Relaxed structures from a DFT study of interstitial H in amorphous In-Ga-Zn oxide (In:Ga:Zn = 4:1:1)

They can include metastable forms and reference structures, such as a clean host or a free molecule. Learned potentials proposed many of the starting structures, and made any amorphous part.

A periodic cell (Ga12HIn48O102Zn12, charge +1), relaxed in r2SCAN:
175
Lattice="13.1745 0 0 0 13.1745 0 0 0 13.1745" pbc="T T T"
O 7.003 9.461 0.05
In 7.773 0.476 0.261
In 10.27 3.752 0.278
Zn 3.61 8.681 0.295
In 5.641 11.018 0.409
O 1.2 12.722 0.427
Ga 2.897 0.184 0.456
Ga 10.955 7.153 0.51
O 7.845 6.619 0.569
O 12.759 7.219 0.736
O 1.392 3.424 0.789
O 4.886 7.143 0.841
Ga 10.697 10.684 0.814
Ga 6.588 7.917 0.893
O 6.256 1.832 1.118
In 0.551 5.405 1.23
O 2.097 9.719 1.246
O 12.614 10.369 1.151
Zn 12.985 2.498 1.333
O 11.185 12.455 1.333
O 3.519 1.65 1.42
O 9.011 1.722 1.403
O 4.071 12.225 1.373
O 3.842 4.687 1.55
O 6.987 12.29 1.664
O 11.985 4.262 1.769
O 4.753 9.725 1.885
O 9.217 4.371 2.007
In 0.436 8.641 2.138
In 0.007 12.329 2.093
Zn 5.309 0.415 2.188
In 7.563 3.092 2.214
Ga 2.874 3.195 2.189
O 10.229 7.238 2.2
O 9.656 10.199 2.302
O 1.568 6.741 2.401
Ga 3.201 10.829 2.393
In 10.488 0.813 2.507
In 5.088 5.943 2.613
In 8.419 6.329 2.647
O 12.657 1.152 2.692
O 6.788 7.764 2.755
Zn 8.301 11.478 2.958
O 1.794 11.996 3.141
O 6.805 4.945 3.18
Ga 10.317 8.769 3.273
O 1.464 3.225 3.452
In 10.798 4.293 3.538
O 12.101 8.876 3.59
O 4.127 3.289 3.846
O 4.223 7.449 3.806
In 5.55 9.237 3.752
O 10.365 2.281 4.028
Ga 2.327 7.128 3.977
O 9.537 12.772 4.025
O 4.907 0.444 4.069
O 7.184 2.444 4.183
O 1.56 8.775 4.159
O 3.952 10.846 4.215
O 6.992 10.778 4.295
O 9.387 5.537 4.508
In 13.048 2.092 4.556
Ga 5.373 2.193 4.618
O 9.204 8.343 4.651
In 2.761 12.888 4.776
O 12.386 4.051 4.885
In 2.516 3.802 5.14
In 8.867 1.403 5.234
O 2.727 5.849 5.191
Zn 2.472 9.963 5.329
In 7.698 4.649 5.367
Zn 12.676 8.638 5.395
In 5.822 12.134 5.483
O 12.545 0.304 5.556
In 10.89 12.139 5.634
O 1.79 1.413 5.684
In 4.692 6.716 5.749
O 6.086 8.424 5.713
In 7.991 9.552 5.841
O 5.87 5.128 6.15
Zn 9.754 7.018 6.095
O 7.244 0.36 6.221
O 11.811 10.356 6.221
O 1.655 11.631 6.224
Zn 12.223 5.24 6.328
O 5.187 2.401 6.433
O 11.715 7.163 6.385
O 9.267 11.061 6.548
O 4.154 12.974 6.483
O 8.431 3.057 6.565
O 9.918 0.458 6.869
O 0.981 8.664 6.874
O 3.706 9.835 6.891
Ga 0.526 0.54 7.092
O 2.662 3.672 7.161
O 8.467 5.805 7.184
O 6.607 10.867 7.203
In 3.456 1.791 7.448
O 3.714 7.23 7.438
O 9.061 8.509 7.445
O 0.62 5.514 7.526
In 0.252 10.576 7.541
In 6.841 2.091 7.606
In 5.522 9.099 7.715
In 3.187 11.725 7.804
In 8.18 12.388 7.802
O 12.787 2.027 7.864
O 11.338 4.731 8.025
Zn 6.313 5.433 8.03
Ga 2.592 8.628 8.014
In 12.931 7.334 8.234
In 10.322 10.036 8.164
O 12.685 12.456 8.228
O 2.036 0.432 8.301
In 9.364 4.247 8.271
In 2.662 5.498 8.273
In 11.045 1.006 8.498
O 6.473 7.368 8.564
In 13.123 3.882 8.8
O 12.188 9.341 8.836
O 1.986 10.272 8.861
O 6.977 3.694 9.023
O 7.134 0.603 9.083
In 8.532 7.42 9.134
O 9.646 2.404 9.222
O 4.597 5.358 9.183
O 1.775 7.371 9.181
O 9.737 11.887 9.19
O 4.187 1.884 9.45
O 4.439 9.019 9.523
O 4.117 12.161 9.666
O 1.694 4.418 9.852
O 9.273 5.635 10.01
O 9.768 9.029 10.138
Zn 13.042 12.204 10.138
In 5.159 3.704 10.328
In 5.49 0.361 10.428
In 2.481 0.609 10.398
O 12.414 6.957 10.372
In 5.259 7.213 10.365
O 11.683 0.574 10.498
In 3.241 10.428 10.589
In 8.192 2.294 10.673
Zn 11.152 5.488 10.749
O 12.181 3.77 10.753
In 11.845 8.998 10.957
O 1.598 11.92 10.993
O 7.5 7.659 11.057
In 1.381 7.146 11.199
In 10.223 12.308 11.209
O 0.98 1.793 11.291
Ga 12.297 2.048 11.42
O 6.199 2.106 11.41
O 12.017 11.111 11.432
O 5.869 5.449 11.579
O 0.77 9.073 11.611
H 7.246 11.903 11.632
O 8.863 0.619 11.719
O 3.535 7.389 11.718
In 1.708 3.674 11.785
In 8.027 5.683 11.879
O 3.812 3.631 12.012
In 8.681 9.184 11.986
O 6.446 12.315 11.987
O 3.805 0.617 12.065
O 8.569 3.679 12.214
O 4.04 10.268 12.42
O 1.667 5.642 12.58
O 10.436 5.745 12.617
In 0.811 10.813 12.706
O 9.343 11.127 12.688
In 3.993 5.609 12.8
O 10.612 8.795 12.855
Zn 4.805 2.235 12.989
O 11.63 2.189 13.113

A periodic cell (Ga12HIn48O102Zn12, charge +1), relaxed in HSE06:
175
Lattice="13.1745 0 0 0 13.1745 0 0 0 13.1745" pbc="T T T"
O 7.028 9.454 0.056
In 7.785 0.444 0.276
In 10.281 3.789 0.26
Zn 3.617 8.688 0.304
Ga 2.912 0.181 0.447
In 5.654 11.003 0.4
O 1.22 12.709 0.424
Ga 10.956 7.169 0.514
O 7.814 6.575 0.558
O 1.392 3.45 0.796
O 4.898 7.142 0.836
O 12.749 7.226 0.769
Ga 10.715 10.707 0.838
Ga 6.601 7.91 0.889
O 6.273 1.81 1.11
In 0.551 5.423 1.22
O 12.628 10.389 1.151
Zn 12.97 2.531 1.339
O 2.106 9.719 1.261
O 3.521 1.656 1.397
O 9.006 1.659 1.428
O 4.081 12.218 1.356
O 11.211 12.465 1.387
O 3.857 4.697 1.552
O 6.993 12.261 1.656
O 11.986 4.293 1.778
O 4.777 9.729 1.882
O 9.221 4.329 1.987
In 0.44 8.649 2.141
In 0.032 12.359 2.089
Zn 5.325 0.391 2.188
In 7.586 3.041 2.235
Ga 2.887 3.198 2.177
O 10.172 7.263 2.173
O 9.673 10.21 2.315
O 1.587 6.752 2.37
Ga 3.209 10.83 2.389
In 10.49 0.804 2.552
In 5.122 5.942 2.599
In 8.415 6.275 2.609
O 12.659 1.177 2.705
O 6.802 7.744 2.748
Zn 8.307 11.473 2.982
O 1.807 12.023 3.138
O 6.812 4.915 3.167
Ga 10.306 8.762 3.275
O 1.507 3.218 3.471
In 10.795 4.263 3.538
O 12.094 8.832 3.572
In 5.563 9.229 3.745
O 4.155 3.26 3.834
O 4.248 7.434 3.795
Ga 2.348 7.125 3.943
O 10.292 2.287 4.021
O 4.918 0.413 4.073
O 9.55 12.767 4.065
O 7.18 2.394 4.177
O 1.552 8.747 4.173
O 3.934 10.809 4.2
O 6.985 10.775 4.314
O 9.382 5.526 4.467
In 13.118 2.091 4.558
Ga 5.382 2.159 4.621
O 9.227 8.379 4.688
In 2.77 12.861 4.789
O 12.371 4.011 4.881
In 2.587 3.817 5.122
O 2.745 5.853 5.16
In 8.858 1.398 5.257
Zn 2.473 9.944 5.337
In 7.713 4.676 5.378
Zn 12.666 8.643 5.389
In 5.838 12.134 5.506
O 12.534 0.338 5.574
O 1.803 1.383 5.693
O 6.077 8.438 5.717
In 10.898 12.152 5.672
In 4.685 6.734 5.75
In 7.996 9.566 5.861
O 5.879 5.159 6.13
Zn 9.762 7.04 6.108
O 7.254 0.35 6.243
O 11.834 10.376 6.2
O 1.66 11.614 6.228
Zn 12.232 5.225 6.32
O 5.183 2.364 6.436
O 11.726 7.155 6.396
O 4.155 12.942 6.479
O 8.403 3.064 6.559
O 9.279 11.064 6.581
O 9.919 0.463 6.905
O 0.98 8.672 6.901
O 3.706 9.828 6.91
Ga 0.523 0.538 7.1
O 2.69 3.679 7.133
O 8.487 5.808 7.154
O 6.617 10.857 7.212
In 3.446 1.792 7.447
O 3.687 7.213 7.429
O 0.606 5.515 7.548
O 9.041 8.52 7.476
In 0.248 10.574 7.541
In 6.838 2.097 7.612
In 5.523 9.104 7.717
In 3.175 11.72 7.804
In 8.18 12.389 7.824
O 12.812 2.025 7.899
O 11.323 4.657 7.98
Zn 6.277 5.432 8.025
Ga 2.598 8.627 8.033
In 12.94 7.35 8.228
In 10.3 10.036 8.196
O 12.692 12.451 8.222
O 2.044 0.431 8.301
In 9.346 4.265 8.267
In 2.642 5.487 8.276
In 11.045 1.09 8.493
O 6.462 7.367 8.574
In 13.107 3.893 8.806
O 12.169 9.355 8.829
O 1.993 10.274 8.876
O 6.936 3.71 9.002
O 7.109 0.606 9.075
O 9.587 2.416 9.206
O 4.566 5.362 9.189
O 1.775 7.363 9.193
In 8.512 7.44 9.156
O 9.669 11.835 9.231
O 4.166 1.888 9.449
O 4.433 9.012 9.518
O 4.124 12.167 9.652
O 1.693 4.367 9.835
O 9.26 5.653 9.992
Zn 13.032 12.216 10.128
O 9.769 9.021 10.155
In 5.142 3.71 10.317
O 12.409 6.972 10.348
In 5.477 0.377 10.42
In 2.467 0.619 10.394
In 5.229 7.205 10.353
O 11.653 0.598 10.482
In 3.272 10.457 10.581
In 8.186 2.289 10.693
O 12.143 3.77 10.723
Zn 11.143 5.511 10.748
In 11.837 9.005 10.951
O 1.599 11.928 10.989
O 7.511 7.669 11.069
In 1.378 7.169 11.202
In 10.214 12.313 11.2
O 0.974 1.809 11.296
O 6.189 2.126 11.383
Ga 12.293 2.064 11.411
O 12.013 11.126 11.417
O 5.857 5.464 11.556
O 0.729 9.066 11.642
H 7.224 11.931 11.601
O 8.838 0.605 11.72
O 3.527 7.377 11.724
In 1.723 3.679 11.784
In 8.002 5.684 11.858
O 3.793 0.625 12.047
O 3.816 3.65 12.014
In 8.7 9.195 11.996
O 6.429 12.322 11.979
O 8.594 3.7 12.183
O 4.066 10.253 12.402
O 1.638 5.643 12.552
O 10.454 5.76 12.618
In 0.787 10.826 12.689
O 9.38 11.134 12.698
In 3.996 5.615 12.805
O 10.621 8.796 12.845
Zn 4.816 2.233 12.984
O 11.63 2.233 13.099

A periodic cell (Ga12HIn48O102Zn12, charge -1), relaxed in r2SCAN:
175
Lattice="13.1745 0 0 0 13.1745 0 0 0 13.1745" pbc="T T T"
O 7.003 9.478 0.078
In 7.802 0.273 0.196
In 10.285 3.802 0.243
Zn 3.626 8.685 0.323
In 5.628 11.057 0.357
O 1.182 12.725 0.44
Ga 2.878 0.204 0.477
Ga 10.909 7.263 0.454
O 7.723 6.472 0.606
O 12.723 7.232 0.717
O 1.376 3.446 0.792
O 4.895 7.165 0.824
Ga 10.655 10.622 0.765
Ga 6.63 7.916 0.86
O 6.235 1.796 1.112
In 0.514 5.423 1.203
O 12.627 10.357 1.16
Zn 12.982 2.499 1.341
O 2.101 9.707 1.259
O 11.187 12.41 1.341
O 8.957 1.597 1.392
O 3.486 1.668 1.429
O 4.038 12.236 1.39
O 3.835 4.72 1.57
O 11.972 4.269 1.767
O 6.982 12.251 1.767
O 4.752 9.749 1.878
O 9.214 4.301 1.993
O 10.17 7.256 2.146
In 0.424 8.642 2.123
In 13.165 12.303 2.101
Zn 5.377 0.354 2.187
In 7.562 3.008 2.17
Ga 2.871 3.213 2.188
O 9.675 10.196 2.325
O 1.544 6.746 2.378
Ga 3.2 10.831 2.392
In 10.468 0.772 2.488
In 5.14 5.966 2.589
In 8.416 6.268 2.626
O 12.647 1.145 2.684
O 6.789 7.741 2.743
Zn 8.31 11.452 2.969
O 6.809 4.903 3.196
O 1.775 11.977 3.158
Ga 10.304 8.746 3.269
O 1.454 3.228 3.452
In 10.786 4.247 3.533
O 12.092 8.792 3.587
In 5.56 9.236 3.729
O 4.12 3.265 3.848
O 4.22 7.449 3.786
Ga 2.329 7.116 3.946
O 10.352 2.244 4.013
O 9.545 12.742 4.043
O 4.9 0.418 4.067
O 7.179 2.396 4.16
O 1.554 8.756 4.171
O 3.95 10.837 4.223
O 7 10.75 4.319
In 13.051 2.073 4.548
O 9.39 5.512 4.483
Ga 5.371 2.166 4.604
O 9.207 8.328 4.661
In 2.762 12.874 4.776
O 12.366 4.023 4.894
In 2.522 3.782 5.138
In 8.85 1.371 5.226
O 2.721 5.831 5.154
In 7.68 4.627 5.343
Zn 2.482 9.938 5.34
Zn 12.696 8.618 5.39
In 5.822 12.12 5.483
O 12.554 0.288 5.554
In 10.884 12.128 5.648
O 1.788 1.409 5.676
In 4.678 6.721 5.737
O 6.07 8.421 5.709
In 7.992 9.535 5.849
O 5.85 5.127 6.127
Zn 9.748 7.001 6.098
O 7.246 0.325 6.245
O 11.819 10.343 6.196
O 1.669 11.61 6.221
Zn 12.21 5.23 6.327
O 5.2 2.385 6.424
O 11.713 7.154 6.39
O 8.408 3.037 6.541
O 4.154 12.968 6.488
O 9.262 11.044 6.59
O 9.915 0.453 6.847
O 0.989 8.654 6.887
O 3.712 9.826 6.902
Ga 0.516 0.549 7.099
O 8.454 5.785 7.136
O 2.669 3.659 7.157
O 6.595 10.861 7.195
O 3.668 7.194 7.412
O 9.053 8.489 7.44
In 3.479 1.782 7.46
O 0.599 5.501 7.535
In 0.253 10.567 7.53
In 6.843 2.057 7.622
In 5.533 9.111 7.728
In 3.187 11.724 7.812
O 12.754 2.015 7.87
In 8.157 12.346 7.865
O 11.309 4.716 8.011
Zn 6.289 5.418 8.008
Ga 2.621 8.621 8.057
In 12.931 7.343 8.241
In 10.32 10.021 8.185
O 12.701 12.447 8.214
O 2.034 0.436 8.293
In 9.33 4.236 8.252
In 2.64 5.48 8.277
In 11.008 0.959 8.509
O 6.452 7.359 8.535
In 13.086 3.87 8.806
O 12.198 9.35 8.84
O 1.974 10.279 8.861
O 6.97 3.708 8.984
O 7.124 0.582 9.1
In 8.506 7.438 9.148
O 9.608 2.39 9.191
O 4.58 5.34 9.172
O 1.762 7.355 9.192
O 9.85 11.971 9.156
O 4.201 1.853 9.454
O 4.344 8.968 9.478
O 4.115 12.157 9.678
O 1.677 4.374 9.84
O 9.254 5.644 9.98
O 9.787 9.002 10.099
Zn 13.043 12.213 10.13
In 5.146 3.68 10.316
H 7.407 10.557 10.265
In 2.504 0.624 10.389
O 12.402 6.968 10.373
In 5.253 7.197 10.359
O 11.715 0.59 10.492
In 5.561 0.253 10.555
In 3.219 10.433 10.589
In 8.191 2.31 10.693
Zn 11.122 5.519 10.732
O 12.133 3.785 10.751
O 7.431 7.656 11.044
In 11.791 9.013 10.983
O 1.594 11.938 10.993
In 1.368 7.169 11.212
In 10.22 12.353 11.216
O 0.973 1.808 11.281
O 6.195 2.141 11.379
Ga 12.294 2.064 11.418
O 12.011 11.136 11.427
O 5.853 5.43 11.561
O 0.754 9.092 11.602
In 8.268 9.659 11.568
O 8.984 0.732 11.739
O 3.528 7.369 11.707
In 1.722 3.669 11.792
In 8.015 5.723 11.863
O 3.812 3.63 12.027
O 3.748 0.658 12.079
O 8.59 3.729 12.19
O 6.379 12.447 12.181
O 4.008 10.245 12.411
O 1.644 5.644 12.566
O 10.41 5.809 12.6
In 0.788 10.829 12.7
O 9.308 11.244 12.725
In 4.008 5.607 12.801
O 10.612 8.913 12.842
Zn 4.827 2.204 12.985
O 11.633 2.219 13.113

A periodic cell (Ga12HIn48O102Zn12, charge -1), relaxed in HSE06:
175
Lattice="13.1745 0 0 0 13.1745 0 0 0 13.1745" pbc="T T T"
O 6.998 9.469 0.064
In 7.792 0.25 0.195
In 10.301 3.849 0.222
Zn 3.632 8.689 0.344
In 5.626 11.046 0.347
O 1.203 12.707 0.436
Ga 2.893 0.197 0.473
Ga 10.917 7.281 0.463
O 7.714 6.463 0.581
O 1.368 3.475 0.801
O 4.905 7.159 0.825
O 12.718 7.236 0.753
Ga 10.672 10.629 0.773
Ga 6.637 7.914 0.861
O 6.238 1.781 1.115
In 0.516 5.439 1.198
O 12.653 10.376 1.162
Zn 12.962 2.529 1.344
O 2.116 9.693 1.298
O 8.936 1.52 1.417
O 3.469 1.68 1.401
O 4.045 12.231 1.387
O 11.209 12.409 1.373
O 3.845 4.728 1.572
O 11.968 4.299 1.773
O 6.988 12.22 1.754
O 4.777 9.754 1.88
O 9.209 4.261 1.962
O 10.121 7.275 2.125
In 0.427 8.648 2.13
In 0.013 12.323 2.093
Zn 5.406 0.318 2.196
In 7.583 2.955 2.188
Ga 2.876 3.218 2.179
O 9.687 10.201 2.327
O 1.553 6.748 2.37
Ga 3.208 10.832 2.397
In 10.464 0.753 2.514
In 5.16 5.963 2.584
In 8.412 6.22 2.582
O 12.643 1.163 2.69
O 6.801 7.726 2.736
Zn 8.314 11.446 2.984
O 6.814 4.882 3.181
O 1.784 12.005 3.16
Ga 10.291 8.74 3.266
O 1.489 3.224 3.474
In 10.778 4.217 3.527
O 12.081 8.761 3.566
In 5.573 9.228 3.724
O 4.142 3.237 3.84
O 4.24 7.437 3.783
Ga 2.343 7.111 3.93
O 10.277 2.246 3.986
O 4.912 0.389 4.076
O 9.56 12.733 4.075
O 7.173 2.353 4.154
O 1.538 8.724 4.201
O 3.934 10.803 4.214
O 6.992 10.75 4.338
O 9.384 5.5 4.433
In 13.113 2.069 4.543
Ga 5.379 2.137 4.609
O 9.228 8.365 4.694
In 2.768 12.851 4.793
O 12.341 3.979 4.891
In 2.586 3.791 5.129
O 2.746 5.829 5.133
In 8.844 1.368 5.239
In 7.696 4.657 5.348
Zn 2.484 9.925 5.349
Zn 12.692 8.628 5.376
In 5.835 12.12 5.507
O 12.545 0.325 5.572
O 1.801 1.386 5.686
In 4.675 6.741 5.743
O 6.063 8.435 5.712
In 10.896 12.139 5.674
In 7.997 9.552 5.867
O 5.863 5.157 6.107
Zn 9.761 7.03 6.109
O 11.857 10.371 6.157
O 1.676 11.596 6.228
O 7.257 0.318 6.256
Zn 12.219 5.216 6.319
O 5.199 2.352 6.429
O 11.729 7.147 6.391
O 8.386 3.045 6.529
O 4.155 12.939 6.489
O 9.281 11.044 6.622
O 9.918 0.46 6.867
O 0.987 8.662 6.917
O 3.713 9.82 6.923
Ga 0.513 0.555 7.11
O 2.695 3.663 7.138
O 8.489 5.787 7.1
O 6.611 10.85 7.205
O 3.645 7.18 7.409
In 3.474 1.782 7.465
O 9.036 8.504 7.47
In 0.246 10.567 7.53
In 6.847 2.064 7.624
O 0.589 5.502 7.552
In 5.534 9.115 7.73
In 3.174 11.72 7.816
O 12.766 2.012 7.911
In 8.164 12.355 7.872
O 11.302 4.668 7.981
Zn 6.244 5.408 8.005
Ga 2.622 8.619 8.07
In 9.323 4.251 8.242
In 12.938 7.356 8.233
In 10.292 10.028 8.229
O 12.707 12.445 8.21
O 2.04 0.438 8.297
In 2.624 5.47 8.282
In 11.003 1.011 8.51
O 6.438 7.351 8.53
In 13.073 3.88 8.811
O 12.172 9.365 8.831
O 1.982 10.279 8.876
O 6.935 3.717 8.964
O 7.101 0.577 9.083
O 9.558 2.398 9.172
O 4.553 5.337 9.183
O 1.763 7.349 9.201
In 8.483 7.451 9.159
O 9.82 11.955 9.179
O 4.181 1.859 9.459
O 4.355 8.967 9.482
O 4.123 12.163 9.668
O 1.671 4.342 9.829
O 9.24 5.663 9.96
O 9.776 9 10.125
Zn 13.036 12.227 10.122
In 5.135 3.678 10.311
O 12.395 6.988 10.346
H 7.398 10.562 10.277
In 2.498 0.634 10.391
In 5.238 7.19 10.35
O 11.693 0.613 10.485
In 5.559 0.26 10.551
In 3.249 10.457 10.582
In 8.194 2.311 10.709
O 12.101 3.788 10.725
Zn 11.113 5.544 10.724
O 7.414 7.656 11.034
In 11.786 9.02 10.98
O 1.595 11.947 10.985
In 1.372 7.187 11.211
In 10.215 12.361 11.213
O 0.972 1.825 11.291
O 6.196 2.149 11.36
Ga 12.294 2.083 11.411
O 12.01 11.149 11.415
O 5.846 5.431 11.546
O 0.723 9.083 11.627
In 8.255 9.67 11.567
O 8.958 0.718 11.735
O 3.529 7.348 11.71
In 1.735 3.68 11.792
In 7.988 5.724 11.842
O 3.815 3.644 12.029
O 3.744 0.657 12.068
O 8.623 3.755 12.152
O 6.359 12.45 12.181
O 4.002 10.237 12.406
O 1.615 5.648 12.543
O 10.431 5.834 12.596
In 0.765 10.841 12.679
O 9.332 11.237 12.715
In 4.019 5.61 12.805
O 10.654 8.927 12.851
Zn 4.827 2.197 12.987
O 11.629 2.265 13.097

A periodic cell (Ga12HIn48O102Zn12, charge +1), relaxed in r2SCAN:
175
Lattice="13.1745 0 0 0 13.1745 0 0 0 13.1745" pbc="T T T"
O 7.038 9.481 0.09
In 7.658 0.393 0.239
In 10.308 3.798 0.252
Zn 3.64 8.688 0.316
In 5.66 11.066 0.321
O 1.19 12.725 0.432
Ga 2.882 0.204 0.472
Ga 10.952 7.181 0.507
O 7.822 6.603 0.584
O 12.755 7.227 0.741
O 1.378 3.428 0.797
O 4.898 7.15 0.843
Ga 6.598 7.936 0.908
Ga 10.729 10.675 0.852
O 6.217 1.827 1.146
In 0.55 5.414 1.23
O 12.637 10.362 1.162
O 8.97 1.622 1.287
Zn 12.973 2.495 1.332
O 2.113 9.717 1.256
O 3.491 1.657 1.449
O 4.059 12.231 1.359
O 11.219 12.447 1.356
O 3.837 4.7 1.56
O 11.98 4.271 1.761
O 6.961 12.266 1.753
O 4.788 9.746 1.859
O 9.216 4.329 1.974
In 0.445 8.64 2.147
In 0.023 12.338 2.112
Zn 5.315 0.371 2.21
In 7.587 3.032 2.197
Ga 2.871 3.21 2.203
O 10.215 7.232 2.193
O 9.668 10.192 2.322
O 1.56 6.739 2.412
Ga 3.232 10.835 2.381
In 10.451 0.797 2.477
In 5.112 5.94 2.613
In 8.418 6.294 2.636
O 12.637 1.166 2.701
O 6.792 7.743 2.769
Zn 8.297 11.462 2.973
O 6.815 4.912 3.174
O 1.808 11.994 3.15
Ga 10.315 8.75 3.285
O 1.466 3.261 3.472
In 10.786 4.268 3.526
O 12.1 8.854 3.592
In 5.561 9.239 3.736
O 4.227 7.447 3.799
O 10.239 2.282 3.946
O 4.13 3.293 3.855
Ga 2.336 7.126 3.98
O 9.543 12.757 4.032
O 4.888 0.433 4.086
O 7.174 2.418 4.176
O 1.563 8.771 4.165
O 3.971 10.837 4.212
O 7.001 10.758 4.324
O 9.382 5.515 4.489
In 13.101 2.081 4.551
Ga 5.367 2.181 4.616
O 9.211 8.332 4.669
In 2.767 12.888 4.784
O 12.327 3.988 4.91
In 8.846 1.379 5.234
In 2.544 3.806 5.161
O 2.732 5.854 5.204
In 7.686 4.616 5.343
Zn 2.485 9.965 5.321
Zn 12.687 8.626 5.391
In 5.814 12.111 5.49
O 12.542 0.314 5.571
In 10.888 12.141 5.637
O 1.792 1.415 5.688
In 4.702 6.717 5.743
O 6.087 8.419 5.715
In 7.995 9.536 5.857
O 5.867 5.12 6.144
Zn 9.755 6.999 6.094
O 7.232 0.339 6.236
O 11.809 10.354 6.218
O 1.663 11.623 6.221
Zn 12.237 5.226 6.319
O 5.19 2.397 6.436
O 11.721 7.145 6.371
O 4.157 12.969 6.497
O 8.416 3.035 6.568
O 9.267 11.055 6.568
O 9.909 0.455 6.874
O 0.982 8.654 6.872
O 3.706 9.838 6.892
Ga 0.514 0.552 7.109
O 8.457 5.785 7.15
O 2.664 3.657 7.182
O 6.609 10.851 7.219
O 3.727 7.233 7.436
In 3.471 1.779 7.464
O 0.632 5.499 7.514
O 9.081 8.495 7.461
In 0.257 10.569 7.528
In 6.83 2.056 7.62
In 5.519 9.088 7.714
In 3.186 11.724 7.814
In 8.167 12.37 7.818
O 12.768 2.018 7.907
O 11.356 4.766 8.045
Zn 6.335 5.438 8.017
Ga 2.597 8.627 8.012
In 9.387 4.252 8.226
In 12.933 7.32 8.222
In 10.341 10.038 8.157
O 12.69 12.447 8.235
O 2.03 0.433 8.304
In 2.67 5.499 8.268
In 11.021 0.979 8.524
O 6.488 7.366 8.574
In 13.132 3.882 8.811
O 12.196 9.328 8.832
O 1.976 10.272 8.86
O 6.977 3.678 9.027
O 7.133 0.579 9.118
O 9.66 2.43 9.235
O 4.609 5.349 9.165
O 1.776 7.365 9.17
In 8.538 7.452 9.166
O 9.777 11.921 9.19
O 4.203 1.865 9.463
O 4.422 9.005 9.511
O 4.11 12.165 9.679
O 1.694 4.444 9.868
O 9.258 5.637 9.993
Zn 13.107 12.194 10.121
O 9.778 9.087 10.154
In 5.125 3.694 10.323
In 2.497 0.617 10.397
O 12.419 6.95 10.363
In 5.258 7.206 10.359
In 5.5 0.308 10.542
O 11.688 0.559 10.526
In 8.138 2.467 10.616
In 3.241 10.421 10.582
Zn 11.142 5.493 10.721
O 12.175 3.776 10.763
In 11.872 8.977 10.96
O 1.628 11.923 11.014
H 8.107 0.012 11.052
O 7.518 7.696 11.074
In 1.404 7.132 11.189
In 10.338 12.218 11.198
O 0.981 1.806 11.276
O 6.208 2.147 11.417
Ga 12.307 2.052 11.419
O 12.102 11.079 11.415
O 8.775 0.553 11.515
O 5.881 5.454 11.565
O 0.797 9.055 11.619
O 3.549 7.374 11.707
In 1.711 3.678 11.798
In 8.03 5.719 11.886
O 3.811 3.644 12.025
In 8.672 9.27 11.989
O 3.766 0.673 12.083
O 6.467 12.425 12.085
O 8.596 3.707 12.209
O 4.033 10.252 12.409
O 1.672 5.646 12.59
O 10.432 5.782 12.597
In 0.856 10.795 12.726
O 9.411 11.189 12.723
In 4.008 5.615 12.808
O 10.612 8.822 12.856
Zn 4.796 2.246 13.016
O 11.613 2.184 13.105
